Relaxed surfaces of AgCd7Mg8Te16 (P-4)

Miller indices refer to the conventional cell with roughly a = 9.2 Å, c = 13.0 Å. A slab's termination, or an adsorbate's site, needn't be the most stable one. Unless it was free, the lattice is the bulk crystal's, which may come from another functional.

A (100) slab (2 Ag, 14 Cd, 16 Mg and 32 Te atoms), relaxed in r2SCAN with the first 32 atoms held:
64
Lattice="9.1583 0 0 0 13.0824 0 0 0 30.484" pbc="T T F"
Te 4.604 1.641 11.778
Te 9.132 1.608 11.8
Cd 2.264 3.254 11.813
Mg 6.887 3.256 11.8
Te 0.021 8.183 11.773
Te 4.547 8.175 11.828
Mg 2.286 9.827 11.785
Cd 6.86 9.829 11.777
Mg 0 0.003 14.093
Cd 4.579 0 14.093
Te 2.314 4.908 14.126
Te 6.844 4.908 14.06
Cd 0 6.549 14.093
Mg 4.579 6.541 14.093
Te 2.264 11.441 14.068
Te 6.895 11.441 14.118
Te 0.027 1.608 16.386
Te 4.554 1.641 16.409
Mg 2.271 3.256 16.386
Cd 6.895 3.254 16.373
Te 4.612 8.175 16.358
Te 9.137 8.183 16.413
Cd 2.299 9.829 16.409
Mg 6.872 9.827 16.401
Te 6.872 11.474 18.646
Ag 0 0 18.672
Te 2.26 4.899 18.651
Te 6.899 4.899 18.694
Mg 0 6.541 18.672
Cd 4.579 6.534 18.672
Te 2.287 11.474 18.699
Mg 4.579 13.08 18.672
Te 9.15 1.562 6.978
Te 4.588 8.111 7.032
Te 4.52 1.468 7.068
Te 9.117 8.06 7.074
Mg 2.262 2.803 7.811
Cd 6.827 2.784 7.802
Cd 2.26 9.395 7.832
Mg 6.867 9.427 7.809
Mg 4.568 0.03 9.442
Ag 0.006 0.181 9.354
Cd 4.574 6.618 9.411
Mg 9.147 6.595 9.425
Te 2.257 4.947 9.524
Te 6.9 11.551 9.534
Te 6.882 4.941 9.572
Te 2.244 11.54 9.592
Te 4.601 1.692 20.897
Te 9.14 1.717 20.868
Te 0.023 8.22 20.899
Te 4.561 8.224 20.957
Mg 2.29 9.876 21.026
Cd 6.874 9.908 21.035
Mg 6.875 3.329 21.054
Cd 2.284 3.354 21.083
Mg 0.009 12.678 22.588
Mg 4.585 6.12 22.713
Cd 9.154 6.088 22.692
Cd 4.577 12.625 22.671
Te 6.841 4.77 23.425
Te 2.248 11.331 23.385
Te 6.916 11.365 23.438
Te 2.317 4.81 23.491

A (100) slab (2 Ag, 14 Cd, 16 Mg and 32 Te atoms), relaxed in r2SCAN with the first 32 atoms held:
64
Lattice="9.1583 0 0 0 13.0824 0 0 0 30.4837" pbc="T T F"
Mg 0 0.003 11.806
Cd 4.579 0 11.806
Te 2.314 4.908 11.838
Te 6.844 4.908 11.773
Cd 0 6.549 11.806
Mg 4.579 6.541 11.806
Te 2.264 11.441 11.781
Te 6.895 11.441 11.831
Te 0.027 1.608 14.098
Te 4.554 1.641 14.121
Mg 2.271 3.256 14.099
Cd 6.895 3.254 14.086
Te 4.612 8.175 14.071
Te 9.137 8.183 14.125
Cd 2.299 9.829 14.121
Mg 6.872 9.827 14.114
Ag 0 0 16.385
Te 2.26 4.899 16.364
Te 6.899 4.899 16.406
Mg 0 6.541 16.385
Cd 4.579 6.534 16.385
Te 2.287 11.474 16.412
Te 6.872 11.474 16.358
Mg 4.579 13.08 16.385
Te 4.604 1.641 18.649
Te 0.021 8.183 18.645
Cd 6.86 9.829 18.649
Te 9.132 1.608 18.671
Cd 2.264 3.254 18.684
Mg 6.887 3.256 18.671
Te 4.547 8.175 18.699
Mg 2.286 9.827 18.656
Te 2.262 4.794 6.998
Te 6.892 4.776 7.04
Te 2.507 11.248 7.001
Te 7.096 11.61 7.19
Cd 4.577 6.088 7.79
Mg 9.154 6.116 7.759
Mg 4.655 12.713 7.797
Ag 0.401 12.655 7.892
Cd 2.207 3.349 9.41
Mg 6.842 3.34 9.41
Mg 2.345 9.897 9.405
Cd 6.93 9.909 9.412
Te 4.556 1.726 9.542
Te 0.076 8.227 9.502
Te 9.071 1.645 9.566
Te 4.613 8.231 9.572
Te 6.846 4.946 20.9
Te 2.266 11.486 20.904
Mg 0.002 0.059 21.028
Te 2.31 4.956 20.968
Te 6.89 11.491 20.961
Cd 4.574 0.08 21.062
Mg 4.583 6.594 21.052
Cd 9.15 6.625 21.064
Mg 2.289 2.838 22.708
Cd 6.868 2.806 22.688
Cd 2.294 9.349 22.69
Mg 6.869 9.383 22.708
Te 0.027 1.489 23.412
Te 4.611 8.033 23.422
Te 4.553 1.518 23.482
Te 9.134 8.062 23.482

A (112) slab (3 Ag, 21 Cd, 24 Mg and 48 Te atoms), relaxed in r2SCAN with the first 32 atoms held:
96
Lattice="12.9518 0 0 0 18.4092 0 0 0 25.9698" pbc="T T F"
Te 4.893 0.124 11.836
Te 11.373 0.11 11.839
Cd 3.25 2.446 11.83
Te 4.878 4.749 11.843
Te 11.332 4.739 11.807
Mg 3.238 7.017 11.834
Mg 9.714 7.021 11.838
Te 4.821 9.323 11.841
Te 11.316 9.316 11.802
Mg 3.223 11.618 11.818
Mg 9.729 11.603 11.833
Cd 3.238 16.229 11.841
Cd 9.714 16.218 11.831
Cd 9.702 2.411 11.866
Te 4.851 13.895 11.866
Te 11.339 13.892 11.857
Mg 6.486 0.16 14.137
Cd 0 4.741 14.137
Ag 6.476 4.741 14.137
Te 1.655 7.047 14.14
Te 8.112 7.008 14.133
Cd 6.501 9.323 14.133
Cd 12.927 9.339 14.117
Te 1.613 11.665 14.107
Te 8.101 11.674 14.11
Mg 0 13.945 14.137
Mg 6.476 13.945 14.137
Te 1.583 16.247 14.146
Te 8.055 16.249 14.131
Mg 12.942 0.138 14.158
Te 1.62 2.41 14.158
Te 8.074 2.447 14.168
Te 11.432 9.307 6.928
Te 4.953 9.328 7.019
Te 4.923 13.882 7.045
Te 11.459 13.898 7.033
Te 5.002 0.07 7.078
Te 11.472 0.063 7.088
Te 4.991 4.728 7.079
Te 11.514 4.691 7.062
Cd 3.705 2.398 7.823
Cd 10.184 2.397 7.836
Cd 10.202 7.011 7.809
Mg 3.619 11.592 7.79
Mg 10.216 11.586 7.787
Mg 3.68 16.197 7.776
Mg 10.168 16.178 7.784
Cd 3.642 7.031 7.852
Cd 6.395 9.32 9.432
Ag 12.723 9.314 9.356
Cd 6.396 13.889 9.439
Cd 12.911 13.864 9.442
Mg 6.426 0.102 9.456
Mg 12.905 0.097 9.456
Mg 6.412 4.725 9.472
Mg 12.922 4.747 9.457
Te 1.581 16.224 9.541
Te 8.05 16.223 9.532
Te 1.534 2.411 9.567
Te 8.011 2.413 9.578
Te 8.057 6.998 9.592
Te 1.518 7.072 9.633
Te 1.557 11.523 9.59
Te 8.11 11.606 9.561
Te 4.745 4.744 16.344
Te 4.789 0.164 16.388
Te 11.302 0.209 16.414
Te 11.188 4.8 16.362
Te 4.822 9.341 16.427
Te 11.289 9.355 16.444
Te 4.854 13.965 16.415
Te 11.288 13.96 16.381
Mg 3.157 2.454 16.512
Mg 9.628 2.474 16.545
Mg 3.199 7.054 16.514
Mg 9.607 7.11 16.501
Cd 3.163 11.661 16.518
Cd 9.604 11.659 16.54
Cd 9.637 16.294 16.55
Cd 3.131 16.25 16.556
Ag 0.461 0.12 18.143
Cd 6.888 4.781 18.088
Cd 0.381 4.965 18.103
Cd 6.924 0.166 18.175
Mg 0.439 9.385 18.194
Mg 6.9 9.385 18.213
Mg 0.374 13.809 18.193
Mg 6.916 13.971 18.224
Te 1.474 2.513 18.729
Te 1.511 16.186 18.841
Te 8.213 2.492 18.928
Te 1.797 7.148 18.923
Te 8.202 7.09 18.887
Te 1.763 11.628 18.97
Te 8.186 11.672 18.967
Te 8.214 16.255 18.975

A (111) slab (2 Ag, 14 Cd, 16 Mg and 32 Te atoms), relaxed in r2SCAN with the first 20 atoms held:
64
Lattice="12.9518 0 0 6.4759 14.5975 0 0 0 26.017" pbc="T T F"
Te 1.625 0.825 11.52
Te 8.089 0.816 11.52
Te 11.332 8.115 11.521
Te 4.878 8.136 11.552
Cd 3.25 5.947 12.266
Cd 9.702 5.925 12.311
Cd 6.501 13.199 12.284
Cd 12.927 13.209 12.263
Te 4.893 3.745 13.004
Te 11.373 3.732 13.011
Te 8.112 11.002 13.013
Te 14.607 11.041 13.008
Cd 9.714 1.546 13.728
Cd 3.238 1.56 13.735
Ag 6.476 8.852 13.732
Cd 12.952 8.852 13.732
Te 14.572 6.647 14.487
Te 8.074 6.685 14.484
Te 17.815 13.945 14.487
Te 11.327 13.951 14.494
Te 10.948 7.076 7.236
Te 7.849 14.268 7.216
Te 14.912 9.378 8.34
Te 5.078 2.141 8.457
Te 11.541 2.269 8.452
Cd 10.302 4.766 8.476
Te 8.364 9.542 8.481
Cd 7.061 12.022 8.484
Cd 3.165 3.843 9.042
Ag 13.044 11.085 8.977
Mg 12.863 7.729 9.116
Mg 3.196 0.135 9.206
Mg 10.186 0.33 9.797
Mg 6.955 7.697 9.882
Te 8.019 5.149 10.126
Te 17.731 12.413 10.134
Te 11.208 12.58 10.126
Te 14.263 5.337 10.207
Mg 16.053 10.148 10.717
Mg 6.415 2.94 10.792
Mg 12.892 2.932 10.794
Mg 9.725 10.321 10.816
Mg 9.722 11.785 15.135
Mg 12.971 4.509 15.209
Mg 6.378 4.566 15.218
Mg 16.069 11.788 15.251
Te 4.488 9.359 15.714
Te 7.777 2.104 15.772
Te 1.658 2.382 15.988
Te 11.385 9.695 15.977
Mg 10.228 7.241 16.08
Mg 7.018 14.504 16.119
Cd 6.455 10.824 16.686
Cd 9.588 3.74 16.834
Mg 16.071 7.093 16.892
Mg 12.786 14.34 16.905
Te 5.104 5.253 17.544
Te 11.576 5.352 17.549
Te 8.321 12.541 17.498
Te 14.803 12.561 17.559
Cd 4.004 2.753 17.713
Cd 13.724 10.043 17.703
Te 4.615 0.433 18.919
Te 14.322 7.708 18.899

A (201) slab (3 Ag, 21 Cd, 24 Mg and 48 Te atoms), relaxed in r2SCAN with the first 36 atoms held:
96
Lattice="9.1583 0 0 0 27.7213 0 0 0 26.8862" pbc="T T F"
Cd 2.299 6.999 11.042
Mg 6.872 7 11.034
Te 2.26 1.606 11.53
Te 6.844 15.478 11.522
Te 6.899 1.592 11.57
Te 2.314 15.457 11.584
Mg 0 3.148 12.092
Cd 4.579 3.141 12.09
Cd 0 17.016 12.095
Mg 4.579 17.009 12.092
Te 0.027 11.596 12.627
Te 4.604 25.497 12.61
Te 9.132 25.458 12.621
Te 4.554 11.619 12.659
Mg 2.271 13.15 13.171
Cd 6.895 13.153 13.159
Cd 2.264 27.007 13.176
Mg 6.887 27.013 13.165
Te 2.287 7.795 13.747
Te 6.872 7.813 13.697
Te 2.264 21.642 13.688
Te 6.895 21.626 13.735
Ag 0 9.322 14.253
Mg 4.579 9.32 14.253
Mg 0 23.185 14.254
Cd 4.579 23.183 14.253
Te 4.547 3.925 14.816
Te 0.021 3.951 14.768
Te 4.612 17.802 14.77
Te 9.137 17.792 14.824
Mg 2.286 5.499 15.322
Cd 6.86 5.504 15.315
Cd 2.299 19.347 15.364
Mg 6.872 19.348 15.356
Te 6.844 0.105 15.844
Te 2.26 13.953 15.852
Te 6.875 2.817 7.106
Te 2.255 16.9 7.08
Te 6.907 16.877 7.112
Te 2.284 2.779 7.155
Cd 4.58 17.844 8.204
Mg 0.001 17.9 8.229
Te 0.02 26.648 8.196
Te 4.554 26.866 8.193
Mg 4.58 3.749 8.263
Cd 0.001 3.837 8.252
Te 4.605 13.071 8.321
Te 9.122 13.029 8.429
Cd 2.275 14.599 8.731
Mg 2.266 0.538 8.85
Cd 6.91 0.516 8.801
Mg 6.875 14.626 8.763
Te 2.317 23.211 9.144
Te 6.823 23.25 9.111
Te 6.87 9.124 9.334
Te 2.257 9.18 9.335
Cd 4.589 10.694 9.798
Mg 9.111 10.655 9.853
Ag 9.155 24.478 9.912
Mg 4.553 24.703 9.86
Te 4.611 5.435 10.491
Te 0.024 19.42 10.544
Te 9.135 5.428 10.575
Te 4.555 19.391 10.572
Cd 6.861 21.075 10.831
Mg 2.296 21.052 10.862
Mg 7.386 11.231 15.516
Te 2.335 0.224 15.915
Te 6.909 13.909 15.926
Cd 4.59 15.476 16.437
Mg 9.136 15.475 16.443
Mg 4.626 1.692 16.516
Cd 9.132 1.684 16.523
Mg 0.058 7.59 16.478
Cd 2.39 11.33 16.636
Cd 6.934 25.299 16.827
Mg 2.271 25.415 16.762
Te 4.936 10.232 16.912
Te 0.079 23.874 17.062
Te 4.541 23.939 17.158
Te 0.011 10.168 17.33
Cd 4.644 7.566 17.56
Mg 4.576 21.292 17.839
Ag 0.003 21.295 17.85
Te 2.176 6.401 18.017
Te 7.122 6.417 18.076
Te 6.86 19.951 18.137
Te 2.303 19.958 18.221
Cd 2.321 3.705 18.818
Mg 6.945 3.779 18.815
Mg 2.324 17.315 18.926
Cd 6.843 17.273 18.95
Te 4.675 2.344 19.223
Te 0.039 15.892 19.207
Te 0.007 2.28 19.285
Te 4.55 15.811 19.265
